Relaxed structures from a DFT study of interstitial Re in Si (Fd-3m)

They can include metastable forms, forms that only their symmetry keeps from distorting, and reference structures, such as a clean host or a free molecule. Many lattices were held, and may come from another functional. Learned potentials proposed many of the starting structures, and made any amorphous part.

A supercell with the defect (1 Re and 216 Si atoms, charge +1), relaxed in r2SCAN:
217
Lattice="16.3327 0 0 0 0 16.3327 0 -16.3327 0" pbc="T T T"
Si 6.125 -15.654 0.679
Si 0.67 -15.641 0.691
Si 11.52 -15.604 0.73
Si 3.403 -12.932 0.683
Si 8.835 -12.919 0.671
Si 14.303 -12.941 0.692
Si 0.679 -10.208 0.683
Si 6.122 -10.206 0.681
Si 11.57 -10.21 0.679
Si 3.403 -7.487 0.681
Si 8.848 -7.487 0.683
Si 14.289 -7.486 0.68
Si 0.691 -4.775 0.671
Si 6.124 -4.763 0.683
Si 11.558 -4.755 0.692
Si 8.856 -2.053 0.692
Si 14.338 -2.09 0.729
Si 3.401 -2.041 0.68
Si 4.766 -14.291 2.041
Si 2.045 -11.566 2.041
Si 7.481 -11.564 2.044
Si 12.933 -11.57 2.037
Si 4.763 -8.846 2.042
Si 10.208 -8.849 2.041
Si 15.652 -8.845 2.042
Si 2.046 -6.129 2.045
Si 7.483 -6.128 2.041
Si 12.928 -6.125 2.038
Si 4.762 -3.402 2.041
Si 2.041 -0.678 2.038
Si 7.486 -0.683 2.038
Si 10.17 -14.256 2.078
Si 15.666 -14.278 2.053
Si 10.196 -3.415 2.054
Si 15.686 -3.438 2.078
Si 12.931 -0.677 2.056
Si 3.402 -15.651 3.402
Si 8.834 -15.664 3.415
Si 14.304 -15.64 3.394
Si 0.69 -12.921 3.412
Si 6.123 -12.93 3.403
Si 11.579 -12.92 3.414
Si 3.404 -10.207 3.403
Si 8.846 -10.207 3.403
Si 14.292 -10.209 3.402
Si 0.68 -7.488 3.404
Si 6.123 -7.488 3.404
Si 11.566 -7.487 3.402
Si 3.404 -4.765 3.404
Si 8.837 -4.774 3.412
Si 14.28 -4.776 3.415
Si 11.558 -2.053 3.393
Si 0.691 -2.032 3.414
Si 6.124 -2.044 3.402
Si 2.045 -14.291 4.766
Si 7.48 -14.289 4.769
Si 12.933 -14.295 4.763
Si 4.764 -11.568 4.764
Si 10.205 -11.564 4.768
Si 15.652 -11.566 4.766
Si 2.043 -8.847 4.764
Si 7.485 -8.847 4.764
Si 12.93 -8.847 4.762
Si 4.764 -6.125 4.764
Si 10.208 -6.128 4.767
Si 15.655 -6.13 4.769
Si 2.046 -3.405 4.768
Si 7.483 -3.402 4.767
Si 12.927 -3.399 4.763
Si 4.763 -0.681 4.762
Si 10.212 -0.683 4.763
Si 15.649 -0.678 4.764
Si 0.679 -15.65 6.125
Si 6.122 -15.654 6.127
Si 11.57 -15.654 6.124
Si 3.404 -12.93 6.126
Si 8.846 -12.93 6.126
Si 14.293 -12.931 6.125
Si 0.681 -10.207 6.126
Si 6.124 -10.208 6.125
Si 11.569 -10.207 6.127
Si 3.403 -7.487 6.125
Si 8.846 -7.488 6.127
Si 14.289 -7.488 6.127
Si 0.681 -4.765 6.127
Si 6.123 -4.765 6.127
Si 11.567 -4.763 6.126
Si 3.404 -2.041 6.127
Si 8.848 -2.044 6.125
Si 14.289 -2.041 6.124
Si 4.764 -14.29 7.486
Si 10.208 -14.291 7.484
Si 15.652 -14.291 7.487
Si 2.043 -11.568 7.485
Si 7.486 -11.568 7.486
Si 12.93 -11.57 7.485
Si 4.764 -8.847 7.485
Si 10.208 -8.847 7.486
Si 15.653 -8.847 7.485
Si 2.043 -6.125 7.486
Si 7.485 -6.125 7.486
Si 12.929 -6.123 7.486
Si 4.764 -3.403 7.485
Si 10.208 -3.402 7.488
Si 15.652 -3.403 7.484
Si 2.04 -0.68 7.486
Si 7.487 -0.681 7.486
Si 12.93 -0.68 7.486
Si 3.404 -15.654 8.845
Si 8.848 -15.651 8.847
Si 14.289 -15.654 8.848
Si 0.681 -12.93 8.845
Si 6.124 -12.93 8.846
Si 11.567 -12.932 8.847
Si 3.403 -10.208 8.847
Si 8.846 -10.207 8.846
Si 14.289 -10.206 8.845
Si 0.681 -7.487 8.846
Si 6.124 -7.487 8.847
Si 11.569 -7.488 8.846
Si 3.404 -4.765 8.846
Si 8.846 -4.764 8.846
Si 14.292 -4.763 8.847
Si 0.679 -2.044 8.847
Si 6.122 -2.041 8.845
Si 11.57 -2.041 8.848
Si 2.047 -14.288 10.203
Si 7.483 -14.291 10.205
Si 12.928 -14.295 10.208
Si 4.765 -11.568 10.207
Si 10.209 -11.566 10.205
Si 15.655 -11.563 10.202
Si 2.043 -8.846 10.206
Si 7.486 -8.847 10.207
Si 12.93 -8.846 10.209
Si 4.764 -6.125 10.207
Si 10.205 -6.129 10.203
Si 15.653 -6.128 10.205
Si 2.045 -3.402 10.204
Si 7.481 -3.405 10.203
Si 12.933 -3.399 10.208
Si 4.764 -0.68 10.209
Si 10.212 -0.678 10.208
Si 15.649 -0.682 10.208
Si 0.692 -15.663 11.558
Si 6.124 -15.65 11.57
Si 11.558 -15.641 11.579
Si 3.404 -12.93 11.569
Si 8.838 -12.921 11.56
Si 14.28 -12.917 11.556
Si 0.681 -10.206 11.568
Si 6.124 -10.207 11.569
Si 11.567 -10.208 11.571
Si 3.404 -7.487 11.568
Si 8.846 -7.488 11.569
Si 14.293 -7.486 11.57
Si 0.69 -4.774 11.559
Si 6.123 -4.765 11.569
Si 11.578 -4.775 11.559
Si 14.304 -2.054 11.578
Si 3.403 -2.044 11.57
Si 8.835 -2.032 11.558
Si 4.762 -14.291 12.93
Si 10.197 -14.279 12.917
Si 15.688 -14.254 12.894
Si 2.047 -11.563 12.927
Si 7.483 -11.566 12.93
Si 12.928 -11.569 12.934
Si 4.764 -8.847 12.929
Si 10.208 -8.845 12.93
Si 15.652 -8.849 12.93
Si 2.045 -6.128 12.93
Si 7.481 -6.13 12.927
Si 12.932 -6.124 12.934
Si 4.766 -3.402 12.93
Si 10.171 -3.438 12.895
Si 15.666 -3.415 12.916
Si 2.041 -0.682 12.933
Si 7.487 -0.678 12.934
Si 12.93 -0.683 12.916
Si 14.339 -15.605 14.243
Si 11.52 -2.091 14.244
Si 3.402 -15.653 14.293
Si 8.857 -15.641 14.279
Si 0.693 -12.917 14.302
Si 6.125 -12.931 14.29
Si 11.558 -12.941 14.28
Si 3.405 -10.206 14.293
Si 8.848 -10.208 14.29
Si 14.29 -10.209 14.293
Si 0.679 -7.486 14.289
Si 6.122 -7.488 14.293
Si 11.57 -7.485 14.293
Si 3.403 -4.763 14.29
Si 8.835 -4.776 14.302
Si 14.304 -4.755 14.278
Si 0.671 -2.054 14.279
Si 6.125 -2.04 14.293
Si 7.487 -14.295 15.65
Si 10.212 -11.57 15.649
Si 2.041 -3.399 15.65
Si 12.932 -3.418 15.649
Re 12.935 -0.678 15.648
Si 2.041 -14.295 15.654
Si 12.928 -14.278 15.655
Si 4.764 -11.57 15.652
Si 15.649 -11.569 15.654
Si 2.04 -8.846 15.652
Si 7.487 -8.847 15.652
Si 12.93 -8.847 15.652
Si 4.764 -6.123 15.653
Si 10.212 -6.124 15.655
Si 15.649 -6.125 15.65
Si 7.486 -3.399 15.655
Si 4.764 -0.68 15.652
Si 10.195 -0.679 15.652
Si 15.667 -0.682 15.651
